Relaxed structures from a DFT study of SiF4 adsorbed on a free monolayer of WSe2

They can include metastable forms and reference structures, such as a clean host or a free molecule. Learned potentials proposed many of the starting structures, and made any amorphous part.

A slab (F4Se32SiW16), relaxed in r2SCAN+rVV10 with the first atom held:
53
Lattice="13.1999 0 0 -6.5999 11.4314 0 0 0 20" pbc="T T F"
Se 1.65 0.953 5
Se 4.952 0.953 5
Se 8.25 0.953 5.002
Se 11.548 0.953 5
Se -0.001 3.812 5
Se 3.301 3.813 5
Se 6.6 3.811 5.003
Se 9.9 3.811 5.003
Se -1.65 6.669 5.002
Se 1.65 6.669 5.002
Se 4.95 6.669 5.002
Se 8.25 6.668 5.003
Se -3.299 9.525 5
Se 0 9.526 5.002
Se 3.3 9.526 5.002
Se 6.599 9.525 5
W -0.004 1.908 6.663
W 3.304 1.908 6.663
W 6.6 1.905 6.667
W 9.9 1.905 6.667
W -1.649 4.763 6.667
W 1.65 4.763 6.665
W 4.949 4.763 6.667
W 8.25 4.763 6.667
W -3.3 7.622 6.667
W 0 7.621 6.667
W 3.3 7.621 6.667
W 6.6 7.622 6.667
W -4.95 10.475 6.663
W -1.651 10.479 6.665
W 1.65 10.479 6.667
W 4.951 10.48 6.665
Se 1.65 0.953 8.314
Se 4.949 0.953 8.331
Se 8.25 0.953 8.331
Se 11.551 0.953 8.331
Se 0 3.81 8.331
Se 3.3 3.81 8.331
Se 6.599 3.811 8.332
Se 9.9 3.811 8.332
Se -1.65 6.669 8.331
Se 1.65 6.668 8.331
Se 4.95 6.669 8.331
Se 8.25 6.669 8.332
Se -3.301 9.527 8.331
Se -0.001 9.527 8.331
Se 3.301 9.527 8.331
Se 6.601 9.528 8.331
F 0.354 1.673 11.364
F 2.913 1.723 11.369
F -4.924 10.914 11.374
Si 1.646 0.961 11.873
F 1.643 0.966 13.434

A slab (F4Se32SiW16), relaxed in r2SCAN+rVV10 with the first atom held:
53
Lattice="13.1999 0 0 -6.5999 11.4314 0 0 0 20" pbc="T T F"
Se 1.65 0.953 5
Se 4.947 0.954 5.001
Se 8.246 0.953 4.998
Se 11.548 0.954 5
Se -0.001 3.814 4.998
Se 3.299 3.812 5.001
Se 6.598 3.813 5.001
Se 9.898 3.814 5
Se -1.652 6.67 5.002
Se 1.648 6.671 5.001
Se 4.948 6.67 5.002
Se 8.249 6.67 5.002
Se -3.302 9.527 5.002
Se -0.002 9.528 5.002
Se 3.297 9.527 5
Se 6.6 9.526 4.999
W 0.002 1.91 6.662
W 3.298 1.906 6.666
W 6.598 1.907 6.665
W 9.894 1.909 6.662
W -1.651 4.764 6.665
W 1.648 4.765 6.665
W 4.948 4.765 6.666
W 8.249 4.764 6.666
W -3.302 7.622 6.667
W -0.002 7.622 6.666
W 3.298 7.623 6.666
W 6.599 7.623 6.665
W -4.953 10.48 6.666
W -1.652 10.48 6.667
W 1.649 10.481 6.665
W 4.949 10.476 6.662
Se 1.647 0.955 8.331
Se 4.948 0.955 8.331
Se 8.247 0.955 8.329
Se 11.548 0.954 8.314
Se -0.001 3.813 8.33
Se 3.298 3.812 8.33
Se 6.598 3.811 8.33
Se 9.899 3.811 8.331
Se -1.652 6.669 8.331
Se 1.648 6.67 8.33
Se 4.948 6.67 8.33
Se 8.248 6.67 8.331
Se -3.302 9.528 8.331
Se -0.001 9.528 8.331
Se 3.299 9.529 8.331
Se 6.598 9.527 8.331
F 10.076 0.636 11.362
F -1.299 2.431 11.362
F 5.941 11.385 11.412
Si 11.498 1.015 11.883
F 11.473 1.042 13.443

A slab (F4Se32SiW16), relaxed in r2SCAN+rVV10 with the first atom held:
53
Lattice="13.1999 0 0 -6.5999 11.4314 0 0 0 20" pbc="T T F"
Se 1.65 0.953 5
Se 4.949 0.953 5.003
Se 8.248 0.953 5.003
Se 11.547 0.952 5.001
Se -0.002 3.812 5.001
Se 3.3 3.811 5.001
Se 6.598 3.812 5.003
Se 9.896 3.811 5
Se -1.653 6.671 5.001
Se 1.649 6.671 5.001
Se 4.948 6.669 5.004
Se 8.248 6.67 5.004
Se -3.302 9.527 5.003
Se -0.002 9.527 5.003
Se 3.298 9.527 5.003
Se 6.598 9.527 5.004
W -0.002 1.902 6.663
W 3.298 1.907 6.666
W 6.598 1.907 6.668
W 9.899 1.907 6.666
W -1.656 4.766 6.664
W 1.652 4.767 6.664
W 4.948 4.764 6.668
W 8.248 4.764 6.668
W -3.301 7.622 6.668
W -0.002 7.621 6.667
W 3.298 7.622 6.668
W 6.598 7.622 6.668
W -4.951 10.481 6.667
W -1.652 10.48 6.668
W 1.648 10.48 6.668
W 4.948 10.48 6.668
Se 1.648 0.954 8.332
Se 4.947 0.954 8.332
Se 8.249 0.954 8.332
Se 11.549 0.955 8.332
Se -0.002 3.811 8.315
Se 3.297 3.812 8.332
Se 6.598 3.812 8.332
Se 9.899 3.811 8.332
Se -1.651 6.668 8.333
Se 1.648 6.669 8.332
Se 4.948 6.669 8.333
Se 8.249 6.669 8.332
Se -3.302 9.527 8.332
Se -0.002 9.526 8.332
Se 3.298 9.527 8.332
Se 6.598 9.528 8.332
F 0.08 2.301 11.349
F -1.355 4.42 11.366
F 1.198 4.603 11.382
Si -0.029 3.768 11.87
F -0.038 3.75 13.43
